Relaxed structures from a DFT study of these cases:
- a 2-atom Sb cluster on bare monoclinic HfO2(-111)
- a single Sb adatom on bare monoclinic HfO2(-111)
- a 3-atom Sb cluster on bare monoclinic HfO2(-111)
- a 4-atom Sb cluster on bare monoclinic HfO2(-111)
- a 5-atom Sb cluster on bare monoclinic HfO2(-111)
- a 6-atom Sb cluster on bare monoclinic HfO2(-111)

They can include metastable forms and reference structures, such as a clean host or a free molecule. Learned potentials proposed many of the starting structures, and made any amorphous part.

A slab (Hf36O72Sb, net moment 1 μB), relaxed in r2SCAN+rVV10 with the first 36 atoms held:
109
Lattice="11.8704 0 0 -4.9449 11.0328 0 0 0 27.3" pbc="T T F"
O 7.924 3.174 2
O 2.319 6.852 2
O -3.286 10.529 2
O 10.59 0.416 2.448
O 4.985 4.093 2.448
O -0.62 7.771 2.448
O 4.385 0.5 2.553
O -1.22 4.177 2.553
O 5.045 7.855 2.553
O 8.164 0.628 2.949
Hf 9.442 2.306 2.904
O 2.559 4.306 2.949
Hf 3.837 5.984 2.904
O -3.046 7.983 2.949
Hf -1.768 9.662 2.904
O 1.771 1.988 3.136
O 8.036 5.665 3.136
O 2.431 9.343 3.136
Hf 3.79 2.556 3.16
Hf -1.815 6.234 3.16
Hf 4.451 9.911 3.16
Hf 6.25 0.095 3.445
Hf 0.579 0.316 3.425
Hf 0.645 3.772 3.445
Hf 6.844 3.994 3.425
Hf 6.91 7.45 3.445
Hf 1.239 7.671 3.425
O 5.826 2.098 3.943
O 0.221 5.776 3.943
O 6.486 9.454 3.943
O -0.571 2.208 4.154
O 5.695 5.886 4.154
O 0.09 9.564 4.154
O 8.513 3.06 4.492
O 2.908 6.738 4.492
O -2.697 10.416 4.492
O 3.734 2.886 5.132
O -1.867 6.566 5.132
O 4.392 10.231 5.134
O 6.635 0.179 5.498
O 1.031 3.857 5.5
O 7.293 7.534 5.505
O 0.224 0.259 5.729
O 6.492 3.944 5.736
O 0.886 7.615 5.732
Hf 5.483 2.028 6.033
Hf -0.12 5.703 6.034
Hf 6.145 9.38 6.035
O 4.217 0.429 6.211
O -1.386 4.103 6.212
O 4.881 7.781 6.247
Hf -0.287 2.238 6.276
Hf 5.972 5.923 6.314
Hf 0.374 9.596 6.275
Hf 8.539 3.525 6.484
Hf 2.932 7.207 6.503
Hf -2.673 10.889 6.499
O 9.634 1.672 6.559
O 4.024 5.351 6.564
O -1.571 9.029 6.564
Hf 8.369 0.076 6.742
Hf 2.765 3.751 6.744
Hf -2.834 7.438 6.739
O 1.757 1.833 7.039
O 8.047 5.511 7.035
O 2.418 9.189 7.046
O 7.216 1.924 7.276
O 1.614 5.6 7.284
O -3.991 9.276 7.278
O 4.518 2.902 7.639
O -1.085 6.573 7.641
O 5.183 10.269 7.636
O -0.282 2.671 8.294
O 5.999 6.286 8.339
O 0.378 10.045 8.288
O 8.801 3.572 8.616
O 3.21 7.244 8.65
O -2.404 10.915 8.626
O 8.019 0.006 8.822
O 2.403 3.656 8.825
O -3.184 7.341 8.826
Hf 7.591 1.997 9.335
Hf 7.702 5.4 9.271
Hf 1.995 5.664 9.337
Hf 2.039 9.137 9.346
Hf -3.616 9.345 9.334
Hf 1.399 1.766 9.352
Hf 4.452 3.216 9.616
Hf -1.149 6.889 9.617
Hf 5.113 10.582 9.61
O 0.214 0.088 9.685
O 6.489 3.775 9.714
O 0.869 7.452 9.66
O 5.678 1.453 9.787
O 0.081 5.131 9.807
O 6.33 8.794 9.778
Hf -1.192 3.457 9.884
Hf 4.992 7.203 9.933
Hf -0.55 10.822 9.876
O 9.462 1.6 10.217
O 3.87 5.227 10.178
O -1.752 8.941 10.222
O 3.259 1.677 10.331
O -2.337 5.342 10.314
O 3.904 9.075 10.294
O 0.325 2.601 10.781
O 6.726 6.279 10.809
O 0.97 9.962 10.778
Sb 5.885 6.629 12.645

A slab (Hf36O72Sb, net moment 1 μB), relaxed in r2SCAN+rVV10 with the first 36 atoms held:
109
Lattice="11.8704 0 0 -4.9449 11.0328 0 0 0 27.3" pbc="T T F"
O 7.924 3.174 2
O 2.319 6.852 2
O -3.286 10.529 2
O 10.59 0.416 2.448
O 4.985 4.093 2.448
O -0.62 7.771 2.448
O 4.385 0.5 2.553
O -1.22 4.177 2.553
O 5.045 7.855 2.553
O 8.164 0.628 2.949
Hf 9.442 2.306 2.904
O 2.559 4.306 2.949
Hf 3.837 5.984 2.904
O -3.046 7.983 2.949
Hf -1.768 9.662 2.904
O 1.771 1.988 3.136
O 8.036 5.665 3.136
O 2.431 9.343 3.136
Hf 3.79 2.556 3.16
Hf -1.815 6.234 3.16
Hf 4.451 9.911 3.16
Hf 6.25 0.095 3.445
Hf 0.579 0.316 3.425
Hf 0.645 3.772 3.445
Hf 6.844 3.994 3.425
Hf 6.91 7.45 3.445
Hf 1.239 7.671 3.425
O 5.826 2.098 3.943
O 0.221 5.776 3.943
O 6.486 9.454 3.943
O -0.571 2.208 4.154
O 5.695 5.886 4.154
O 0.09 9.564 4.154
O 8.513 3.06 4.492
O 2.908 6.738 4.492
O -2.697 10.416 4.492
O 3.729 2.881 5.125
O -1.872 6.56 5.135
O 4.392 10.247 5.133
O 6.632 0.159 5.498
O 1.026 3.862 5.493
O 7.296 7.529 5.501
O 0.227 0.26 5.733
O 6.492 3.944 5.729
O 0.891 7.619 5.73
Hf 5.5 2.023 6.042
Hf -0.127 5.696 6.035
Hf 6.14 9.383 6.035
O -1.393 4.108 6.225
O 4.88 7.785 6.216
O 4.228 0.425 6.258
Hf -0.278 2.242 6.271
Hf 5.982 5.912 6.277
Hf 0.366 9.586 6.277
Hf 8.526 3.514 6.522
O 4.026 5.365 6.549
Hf 2.936 7.205 6.48
O -1.586 9.021 6.539
Hf -2.676 10.886 6.49
O 9.659 1.672 6.576
Hf 8.372 0.106 6.748
Hf 2.766 3.761 6.733
Hf -2.841 7.423 6.75
O 1.773 1.834 7.034
O 8.029 5.503 7.059
O 2.426 9.191 7.061
O 7.232 1.913 7.255
O 1.614 5.602 7.281
O -3.992 9.269 7.285
O 4.522 2.968 7.598
O 5.178 10.248 7.644
O -1.071 6.59 7.652
O -0.23 2.738 8.27
O 5.989 6.336 8.302
O 0.349 9.887 8.322
O 3.199 7.26 8.611
O -2.377 10.906 8.611
O 8.784 3.55 8.667
O 2.436 3.678 8.831
O -3.182 7.34 8.842
O 3.078 11.014 8.83
Hf 2.002 5.684 9.338
Hf 2.124 9.079 9.259
Hf -3.613 9.338 9.336
Hf 1.395 1.791 9.352
Hf 7.671 5.415 9.359
O 5.575 1.392 9.458
Hf 7.597 1.949 9.466
O 0.237 0.099 9.628
Hf 4.46 3.19 9.578
Hf -1.136 6.897 9.626
Hf 5.131 10.577 9.615
O 6.466 3.731 9.741
O 0.091 5.159 9.801
O 0.904 7.488 9.755
O 6.356 8.812 9.839
Hf -0.606 10.834 9.802
Hf -1.192 3.465 9.851
Hf 5.084 7.118 9.894
O 9.623 1.575 10.11
O 3.86 5.297 10.219
O -1.739 8.958 10.24
O 3.262 1.665 10.332
O -2.328 5.36 10.325
O 3.917 9.019 10.32
O 0.344 2.624 10.769
O 6.603 6.265 10.786
O 1.072 10.103 10.813
Sb 6.954 0.435 12.099

A slab (Hf36O72Sb, net moment 1 μB), relaxed in r2SCAN+rVV10 with the first 36 atoms held:
109
Lattice="11.8704 0 0 -4.9449 11.0328 0 0 0 27.3" pbc="T T F"
O 7.924 3.174 2
O 2.319 6.852 2
O -3.286 10.529 2
O 10.59 0.416 2.448
O 4.985 4.093 2.448
O -0.62 7.771 2.448
O 4.385 0.5 2.553
O -1.22 4.177 2.553
O 5.045 7.855 2.553
O 8.164 0.628 2.949
Hf 9.442 2.306 2.904
O 2.559 4.306 2.949
Hf 3.837 5.984 2.904
O -3.046 7.983 2.949
Hf -1.768 9.662 2.904
O 1.771 1.988 3.136
O 8.036 5.665 3.136
O 2.431 9.343 3.136
Hf 3.79 2.556 3.16
Hf -1.815 6.234 3.16
Hf 4.451 9.911 3.16
Hf 6.25 0.095 3.445
Hf 0.579 0.316 3.425
Hf 0.645 3.772 3.445
Hf 6.844 3.994 3.425
Hf 6.91 7.45 3.445
Hf 1.239 7.671 3.425
O 5.826 2.098 3.943
O 0.221 5.776 3.943
O 6.486 9.454 3.943
O -0.571 2.208 4.154
O 5.695 5.886 4.154
O 0.09 9.564 4.154
O 8.513 3.06 4.492
O 2.908 6.738 4.492
O -2.697 10.416 4.492
O 3.741 2.917 5.123
O -1.862 6.582 5.128
O 4.402 10.264 5.135
O 6.64 0.179 5.499
O 1.032 3.861 5.498
O 7.301 7.54 5.496
O 0.226 0.266 5.738
O 6.494 3.946 5.734
O 0.89 7.626 5.731
Hf 5.482 2.031 6.05
Hf -0.116 5.702 6.03
Hf 6.144 9.386 6.034
O 4.21 0.426 6.159
O -1.392 4.11 6.188
O 4.871 7.788 6.159
Hf -0.282 2.251 6.28
Hf 5.975 5.923 6.279
Hf 0.377 9.608 6.27
Hf 8.537 3.516 6.486
Hf 2.936 7.229 6.488
Hf -2.67 10.903 6.5
O 9.653 1.672 6.588
O 4.052 5.358 6.619
O -1.565 9.036 6.588
Hf 2.78 3.747 6.747
Hf -2.83 7.454 6.726
Hf 8.368 0.088 6.755
O 1.751 1.845 7.046
O 8.045 5.515 7.029
O 2.42 9.204 7.049
O 7.237 1.918 7.27
O 1.624 5.612 7.27
O -3.991 9.278 7.281
O 4.443 2.812 7.628
O -1.088 6.566 7.636
O 5.169 10.217 7.665
O -0.245 2.759 8.289
O 6.075 6.536 8.269
O 0.41 10.131 8.271
O 8.86 3.597 8.625
O 3.262 7.278 8.602
O -2.384 10.932 8.616
O -3.171 7.36 8.822
O 8.032 0.042 8.851
O 2.429 3.702 8.855
O 6.385 3.87 9.134
Hf 7.775 5.419 9.208
Hf 1.414 1.789 9.341
Hf 1.996 5.711 9.313
Hf 2.07 9.188 9.339
Hf -3.601 9.358 9.334
Hf 7.61 2.055 9.371
O 0.218 0.105 9.605
Hf 4.438 3.254 9.648
Hf -1.121 6.935 9.601
O 0.894 7.505 9.575
Hf 5.134 10.595 9.629
O 5.708 1.524 9.846
Hf 5.032 7.16 9.815
Hf -1.171 3.482 9.897
O 0.113 5.183 9.874
Hf -0.53 10.87 9.864
O 6.398 8.783 9.959
O 9.538 1.588 10.179
O 3.849 5.372 10.203
O -1.729 8.973 10.21
O 3.262 1.673 10.324
O -2.304 5.407 10.283
O 3.94 9.038 10.304
O 0.345 2.6 10.781
O 6.533 6.001 10.797
O 0.985 9.985 10.767
Sb 6.511 4.149 11.81

A slab (Hf36O72Sb, net moment 1 μB), relaxed in PBEsol with the first 36 atoms held:
109
Lattice="11.8704 0 0 -4.9449 11.0328 0 0 0 27.3" pbc="T T F"
O 7.924 3.174 2
O 2.319 6.852 2
O -3.286 10.529 2
O 10.59 0.416 2.448
O 4.985 4.093 2.448
O -0.62 7.771 2.448
O 4.385 0.5 2.553
O -1.22 4.177 2.553
O 5.045 7.855 2.553
O 8.164 0.628 2.949
Hf 9.442 2.306 2.904
O 2.559 4.306 2.949
Hf 3.837 5.984 2.904
O -3.046 7.983 2.949
Hf -1.768 9.662 2.904
O 1.771 1.988 3.136
O 8.036 5.665 3.136
O 2.431 9.343 3.136
Hf 3.79 2.556 3.16
Hf -1.815 6.234 3.16
Hf 4.451 9.911 3.16
Hf 6.25 0.095 3.445
Hf 0.579 0.316 3.425
Hf 0.645 3.772 3.445
Hf 6.844 3.994 3.425
Hf 6.91 7.45 3.445
Hf 1.239 7.671 3.425
O 5.826 2.098 3.943
O 0.221 5.776 3.943
O 6.486 9.454 3.943
O -0.571 2.208 4.154
O 5.695 5.886 4.154
O 0.09 9.564 4.154
O 8.513 3.06 4.492
O 2.908 6.738 4.492
O -2.697 10.416 4.492
O 3.729 2.881 5.125
O -1.873 6.558 5.135
O 4.392 10.245 5.132
O 6.629 0.16 5.496
O 1.025 3.863 5.492
O 7.294 7.531 5.5
O 0.229 0.259 5.729
O 6.494 3.943 5.726
O 0.893 7.618 5.727
Hf 5.496 2.018 6.035
Hf -0.131 5.691 6.029
Hf 6.136 9.379 6.029
O 4.224 0.423 6.248
O -1.397 4.105 6.219
O 4.876 7.782 6.211
Hf -0.276 2.244 6.267
Hf 5.984 5.914 6.273
Hf 0.368 9.588 6.275
Hf 8.521 3.512 6.521
Hf 2.931 7.202 6.479
O -1.584 9.021 6.542
Hf -2.681 10.884 6.49
O 9.661 1.673 6.577
O 4.028 5.365 6.554
Hf 8.373 0.11 6.749
Hf 2.767 3.762 6.737
Hf -2.841 7.426 6.752
O 1.767 1.833 7.035
O 8.023 5.502 7.059
O 2.422 9.191 7.061
O 7.23 1.91 7.253
O 1.614 5.599 7.278
O -3.992 9.267 7.282
O 4.519 2.957 7.596
O -1.075 6.584 7.646
O 5.175 10.247 7.639
O -0.229 2.749 8.266
O 5.994 6.347 8.296
O 0.352 9.907 8.317
O 3.196 7.262 8.609
O -2.381 10.907 8.612
O 8.782 3.55 8.665
O 2.436 3.678 8.83
O -3.184 7.339 8.84
O 3.078 11.014 8.824
Hf 1.393 1.788 9.344
Hf 2.004 5.686 9.334
Hf 2.123 9.078 9.251
Hf -3.613 9.339 9.333
Hf 7.67 5.411 9.352
O 5.58 1.393 9.487
Hf 7.602 1.95 9.46
O 0.232 0.098 9.618
Hf 4.458 3.187 9.574
Hf -1.139 6.895 9.617
Hf 5.127 10.576 9.611
O 6.464 3.729 9.735
O 0.898 7.488 9.739
Hf -1.19 3.467 9.846
O 0.093 5.164 9.818
Hf -0.607 10.832 9.805
Hf 5.087 7.117 9.887
O 6.356 8.815 9.853
O 9.623 1.577 10.107
O 3.859 5.297 10.211
O -1.742 8.954 10.234
O 3.259 1.666 10.322
O -2.328 5.361 10.314
O 3.917 9.017 10.31
O 0.339 2.616 10.764
O 6.599 6.258 10.781
O 1.063 10.083 10.81
Sb 6.965 0.432 12.067

A slab (Hf36O72Sb, net moment 1 μB), relaxed in rev-vdW-DF2 with the first 36 atoms held:
109
Lattice="11.8704 0 0 -4.9449 11.0328 0 0 0 27.3" pbc="T T F"
O 7.924 3.174 2
O 2.319 6.852 2
O -3.286 10.529 2
O 10.59 0.416 2.448
O 4.985 4.093 2.448
O -0.62 7.771 2.448
O 4.385 0.5 2.553
O -1.22 4.177 2.553
O 5.045 7.855 2.553
O 8.164 0.628 2.949
Hf 9.442 2.306 2.904
O 2.559 4.306 2.949
Hf 3.837 5.984 2.904
O -3.046 7.983 2.949
Hf -1.768 9.662 2.904
O 1.771 1.988 3.136
O 8.036 5.665 3.136
O 2.431 9.343 3.136
Hf 3.79 2.556 3.16
Hf -1.815 6.234 3.16
Hf 4.451 9.911 3.16
Hf 6.25 0.095 3.445
Hf 0.579 0.316 3.425
Hf 0.645 3.772 3.445
Hf 6.844 3.994 3.425
Hf 6.91 7.45 3.445
Hf 1.239 7.671 3.425
O 5.826 2.098 3.943
O 0.221 5.776 3.943
O 6.486 9.454 3.943
O -0.571 2.208 4.154
O 5.695 5.886 4.154
O 0.09 9.564 4.154
O 8.513 3.06 4.492
O 2.908 6.738 4.492
O -2.697 10.416 4.492
O 3.724 2.88 5.14
O 4.387 10.246 5.147
O -1.877 6.558 5.15
O 6.634 0.161 5.51
O 1.028 3.865 5.506
O 7.298 7.531 5.515
O 6.491 3.941 5.746
O 0.889 7.615 5.747
O 0.225 0.256 5.75
Hf 5.497 2.021 6.056
Hf -0.13 5.694 6.051
Hf 6.137 9.381 6.05
O -1.398 4.103 6.245
O 4.875 7.781 6.236
O 4.222 0.422 6.274
Hf -0.276 2.244 6.294
Hf 5.983 5.914 6.3
Hf 0.367 9.587 6.299
Hf 8.518 3.506 6.544
Hf 2.928 7.198 6.5
Hf -2.684 10.877 6.512
O 9.658 1.666 6.598
O 4.024 5.36 6.569
O -1.587 9.014 6.559
Hf 8.369 0.099 6.78
Hf 2.764 3.753 6.764
Hf -2.843 7.415 6.782
O 1.767 1.83 7.064
O 8.022 5.499 7.09
O 2.42 9.187 7.091
O 7.223 1.905 7.293
O 1.607 5.594 7.318
O -4 9.26 7.322
O 4.526 2.959 7.635
O -1.069 6.581 7.691
O 5.178 10.236 7.682
O -0.239 2.731 8.313
O 5.98 6.328 8.345
O 0.337 9.876 8.361
O 3.197 7.256 8.646
O -2.378 10.9 8.647
O 8.782 3.544 8.703
O 2.435 3.668 8.875
O -3.185 7.328 8.887
O 3.076 11.004 8.876
Hf 2.118 9.071 9.307
Hf 1.391 1.783 9.404
Hf 7.665 5.406 9.412
Hf 1.999 5.677 9.387
Hf -3.618 9.33 9.386
O 5.572 1.38 9.513
Hf 7.594 1.941 9.52
Hf 4.455 3.178 9.629
O 0.23 0.092 9.683
Hf -1.143 6.886 9.679
Hf 5.124 10.566 9.667
O 6.461 3.724 9.807
O 0.897 7.481 9.814
Hf -1.201 3.453 9.909
O 0.087 5.148 9.857
O 6.351 8.801 9.903
Hf -0.613 10.819 9.864
Hf 5.075 7.105 9.954
O 9.614 1.566 10.185
O 3.849 5.288 10.289
O -1.751 8.948 10.31
O 3.256 1.653 10.401
O -2.337 5.348 10.395
O 3.907 9.007 10.388
O 0.343 2.613 10.835
O 6.601 6.255 10.852
O 1.068 10.083 10.877
Sb 6.959 0.439 12.171

A slab (Hf36O72Sb2), relaxed in r2SCAN+rVV10 with the first 36 atoms held:
110
Lattice="11.8704 0 0 -4.9449 11.0328 0 0 0 27.3" pbc="T T F"
O 7.924 3.174 2
O 2.319 6.852 2
O -3.286 10.529 2
O 10.59 0.416 2.448
O 4.985 4.093 2.448
O -0.62 7.771 2.448
O 4.385 0.5 2.553
O -1.22 4.177 2.553
O 5.045 7.855 2.553
O 8.164 0.628 2.949
Hf 9.442 2.306 2.904
O 2.559 4.306 2.949
Hf 3.837 5.984 2.904
O -3.046 7.983 2.949
Hf -1.768 9.662 2.904
O 1.771 1.988 3.136
O 8.036 5.665 3.136
O 2.431 9.343 3.136
Hf 3.79 2.556 3.16
Hf -1.815 6.234 3.16
Hf 4.451 9.911 3.16
Hf 6.25 0.095 3.445
Hf 0.579 0.316 3.425
Hf 0.645 3.772 3.445
Hf 6.844 3.994 3.425
Hf 6.91 7.45 3.445
Hf 1.239 7.671 3.425
O 5.826 2.098 3.943
O 0.221 5.776 3.943
O 6.486 9.454 3.943
O -0.571 2.208 4.154
O 5.695 5.886 4.154
O 0.09 9.564 4.154
O 8.513 3.06 4.492
O 2.908 6.738 4.492
O -2.697 10.416 4.492
O 3.738 2.909 5.135
O -1.866 6.59 5.122
O 4.397 10.248 5.132
O 6.641 0.176 5.499
O 1.035 3.848 5.497
O 7.296 7.541 5.496
O 0.229 0.266 5.73
O 6.493 3.943 5.736
O 0.887 7.626 5.732
Hf 5.48 2.033 6.031
Hf -0.11 5.702 6.041
Hf 6.142 9.377 6.034
O 4.212 0.431 6.179
O -1.388 4.103 6.184
O 4.872 7.783 6.208
Hf -0.282 2.247 6.273
Hf 5.984 5.926 6.28
Hf 0.37 9.6 6.276
Hf 8.542 3.543 6.497
Hf 2.925 7.179 6.497
Hf -2.674 10.903 6.489
O 9.64 1.675 6.568
O 4.053 5.348 6.586
O -1.559 9.038 6.604
Hf 8.379 0.093 6.734
Hf -2.836 7.433 6.735
Hf 2.757 3.773 6.767
O 8.03 5.522 7.04
O 1.765 1.847 7.053
O 2.432 9.18 7.053
O 7.218 1.922 7.28
O 1.626 5.599 7.258
O -3.989 9.289 7.281
O -1.146 6.524 7.612
O 5.18 10.247 7.642
O 4.512 2.874 7.652
O -0.268 2.715 8.28
O 6.04 6.435 8.286
O 0.452 10.172 8.282
O 8.837 3.568 8.613
O 3.245 7.254 8.648
O -2.356 10.936 8.609
O -3.157 7.378 8.844
O 3.089 11.029 8.825
O 2.422 3.71 8.863
Hf 2.143 9.081 9.227
Hf 1.399 1.823 9.349
Hf 7.617 2 9.332
Hf 7.692 5.463 9.343
O 0.813 7.535 9.265
Hf -3.6 9.375 9.33
Hf 2.024 5.717 9.446
O 0.236 0.131 9.629
Hf 4.487 3.233 9.616
O 6.503 3.78 9.612
Hf -1.133 6.911 9.583
Hf 5.137 10.598 9.611
O 0.065 5.167 9.708
Hf -0.581 10.865 9.81
O 5.73 1.439 9.91
Hf -1.198 3.504 9.861
Hf 5.106 7.146 9.892
O 6.374 8.849 9.854
O 4.011 5.235 10.13
O 9.476 1.599 10.221
O -1.715 9.017 10.223
O 3.277 1.675 10.305
O -2.332 5.361 10.323
O 3.938 9.065 10.3
O 0.329 2.647 10.772
O 6.632 6.284 10.781
O 0.975 9.838 10.817
Sb 1.635 6.399 12.415
Sb 0.773 8.844 12.633

A slab (Hf36O72Sb2), relaxed in r2SCAN+rVV10 with the first 36 atoms held:
110
Lattice="11.8704 0 0 -4.9449 11.0328 0 0 0 27.3" pbc="T T F"
O 7.924 3.174 2
O 2.319 6.852 2
O -3.286 10.529 2
O 10.59 0.416 2.448
O 4.985 4.093 2.448
O -0.62 7.771 2.448
O 4.385 0.5 2.553
O -1.22 4.177 2.553
O 5.045 7.855 2.553
O 8.164 0.628 2.949
Hf 9.442 2.306 2.904
O 2.559 4.306 2.949
Hf 3.837 5.984 2.904
O -3.046 7.983 2.949
Hf -1.768 9.662 2.904
O 1.771 1.988 3.136
O 8.036 5.665 3.136
O 2.431 9.343 3.136
Hf 3.79 2.556 3.16
Hf -1.815 6.234 3.16
Hf 4.451 9.911 3.16
Hf 6.25 0.095 3.445
Hf 0.579 0.316 3.425
Hf 0.645 3.772 3.445
Hf 6.844 3.994 3.425
Hf 6.91 7.45 3.445
Hf 1.239 7.671 3.425
O 5.826 2.098 3.943
O 0.221 5.776 3.943
O 6.486 9.454 3.943
O -0.571 2.208 4.154
O 5.695 5.886 4.154
O 0.09 9.564 4.154
O 8.513 3.06 4.492
O 2.908 6.738 4.492
O -2.697 10.416 4.492
O 3.735 2.893 5.133
O -1.871 6.564 5.128
O 4.396 10.245 5.132
O 6.635 0.18 5.498
O 1.032 3.853 5.499
O 7.293 7.536 5.494
O 0.228 0.262 5.733
O 6.491 3.937 5.735
O 0.887 7.617 5.733
Hf 5.484 2.023 6.034
Hf -0.115 5.7 6.035
Hf 6.143 9.375 6.033
O 4.216 0.43 6.208
O -1.384 4.106 6.224
O 4.873 7.785 6.207
Hf -0.289 2.232 6.273
Hf 5.982 5.914 6.273
Hf 0.374 9.59 6.274
Hf 8.538 3.536 6.497
Hf 2.93 7.213 6.505
Hf -2.671 10.891 6.495
O 9.636 1.666 6.558
O 4.043 5.348 6.578
O -1.573 9.031 6.562
Hf 8.37 0.073 6.746
Hf -2.841 7.435 6.737
Hf 2.769 3.762 6.752
O 8.033 5.512 7.036
O 2.422 9.19 7.042
O 1.763 1.838 7.051
O 7.22 1.917 7.282
O 1.62 5.596 7.281
O -3.993 9.273 7.279
O 4.517 2.886 7.648
O -1.087 6.603 7.621
O 5.183 10.25 7.647
O -0.288 2.627 8.296
O 6.021 6.405 8.275
O 0.389 10.037 8.292
O 8.828 3.561 8.618
O 3.193 7.244 8.632
O -2.401 10.917 8.611
O 2.42 3.669 8.844
O -3.174 7.352 8.83
O 3.083 11.024 8.836
Hf 1.423 1.755 9.323
Hf 7.605 1.994 9.333
Hf -3.602 9.356 9.333
Hf 7.672 5.459 9.351
Hf 2 5.673 9.364
Hf 2.065 9.121 9.361
Hf 4.468 3.213 9.622
O 6.491 3.782 9.639
O 0.029 5.113 9.633
Hf -1.149 6.883 9.597
Hf 5.123 10.572 9.62
O 0.226 0.116 9.694
O 0.874 7.44 9.711
O 5.696 1.462 9.832
Hf -1.212 3.468 9.84
O 6.353 8.828 9.81
Hf 5.081 7.145 9.861
Hf -0.532 10.809 9.878
O 3.945 5.275 10.144
O 9.474 1.595 10.227
O -1.74 8.959 10.218
O 3.264 1.653 10.299
O -2.339 5.354 10.336
O 3.93 9.035 10.325
O 0.373 2.672 10.791
O 6.604 6.288 10.77
O 0.991 9.953 10.782
Sb 1.746 4.26 12.386
Sb 3.043 2.937 14.049

A slab (Hf36O72Sb2), relaxed in r2SCAN+rVV10 with the first 36 atoms held:
110
Lattice="11.8704 0 0 -4.9449 11.0328 0 0 0 27.3" pbc="T T F"
O 7.924 3.174 2
O 2.319 6.852 2
O -3.286 10.529 2
O 10.59 0.416 2.448
O 4.985 4.093 2.448
O -0.62 7.771 2.448
O 4.385 0.5 2.553
O -1.22 4.177 2.553
O 5.045 7.855 2.553
O 8.164 0.628 2.949
Hf 9.442 2.306 2.904
O 2.559 4.306 2.949
Hf 3.837 5.984 2.904
O -3.046 7.983 2.949
Hf -1.768 9.662 2.904
O 1.771 1.988 3.136
O 8.036 5.665 3.136
O 2.431 9.343 3.136
Hf 3.79 2.556 3.16
Hf -1.815 6.234 3.16
Hf 4.451 9.911 3.16
Hf 6.25 0.095 3.445
Hf 0.579 0.316 3.425
Hf 0.645 3.772 3.445
Hf 6.844 3.994 3.425
Hf 6.91 7.45 3.445
Hf 1.239 7.671 3.425
O 5.826 2.098 3.943
O 0.221 5.776 3.943
O 6.486 9.454 3.943
O -0.571 2.208 4.154
O 5.695 5.886 4.154
O 0.09 9.564 4.154
O 8.513 3.06 4.492
O 2.908 6.738 4.492
O -2.697 10.416 4.492
O 3.739 2.91 5.134
O -1.866 6.591 5.12
O 4.398 10.25 5.131
O 6.64 0.177 5.499
O 1.034 3.848 5.495
O 7.295 7.542 5.495
O 0.23 0.267 5.731
O 6.494 3.944 5.736
O 0.887 7.627 5.731
Hf 5.482 2.032 6.03
Hf -0.109 5.701 6.041
Hf 6.143 9.376 6.033
O 4.211 0.433 6.171
O -1.389 4.105 6.175
O 4.871 7.784 6.197
Hf -0.281 2.245 6.271
Hf 5.985 5.926 6.279
Hf 0.37 9.598 6.275
Hf 8.543 3.546 6.496
Hf 2.926 7.182 6.496
Hf -2.673 10.906 6.489
O 9.643 1.673 6.574
O 4.055 5.348 6.59
O -1.558 9.038 6.606
Hf 8.379 0.094 6.732
Hf -2.835 7.434 6.733
Hf 2.757 3.774 6.763
O 8.031 5.522 7.039
O 1.766 1.847 7.051
O 2.433 9.18 7.051
O 7.221 1.922 7.277
O 1.63 5.598 7.252
O -3.986 9.288 7.279
O -1.147 6.522 7.611
O 5.181 10.245 7.642
O 4.511 2.87 7.653
O -0.264 2.721 8.275
O 6.046 6.447 8.282
O 0.456 10.182 8.277
O 8.841 3.569 8.612
O 3.248 7.255 8.647
O -2.353 10.939 8.607
O -3.153 7.381 8.844
O 3.091 11.031 8.822
O 2.425 3.715 8.86
Hf 2.147 9.084 9.225
Hf 1.404 1.826 9.348
Hf 7.619 2 9.328
Hf 7.698 5.465 9.342
O 0.818 7.54 9.263
Hf -3.596 9.376 9.327
Hf 2.029 5.717 9.44
O 0.238 0.137 9.609
Hf 4.491 3.238 9.613
O 6.506 3.785 9.6
Hf -1.128 6.913 9.582
Hf 5.14 10.599 9.609
O 0.069 5.171 9.719
Hf -0.578 10.87 9.804
O 5.733 1.445 9.917
Hf -1.193 3.507 9.855
Hf 5.113 7.149 9.888
O 6.381 8.854 9.87
O 4.013 5.239 10.132
O 9.48 1.599 10.214
O -1.712 9.023 10.22
O 3.281 1.679 10.3
O -2.329 5.362 10.321
O 3.942 9.063 10.297
O 0.333 2.648 10.77
O 6.635 6.28 10.778
O 0.972 9.832 10.812
Sb 1.605 6.386 12.404
Sb 0.715 8.823 12.612
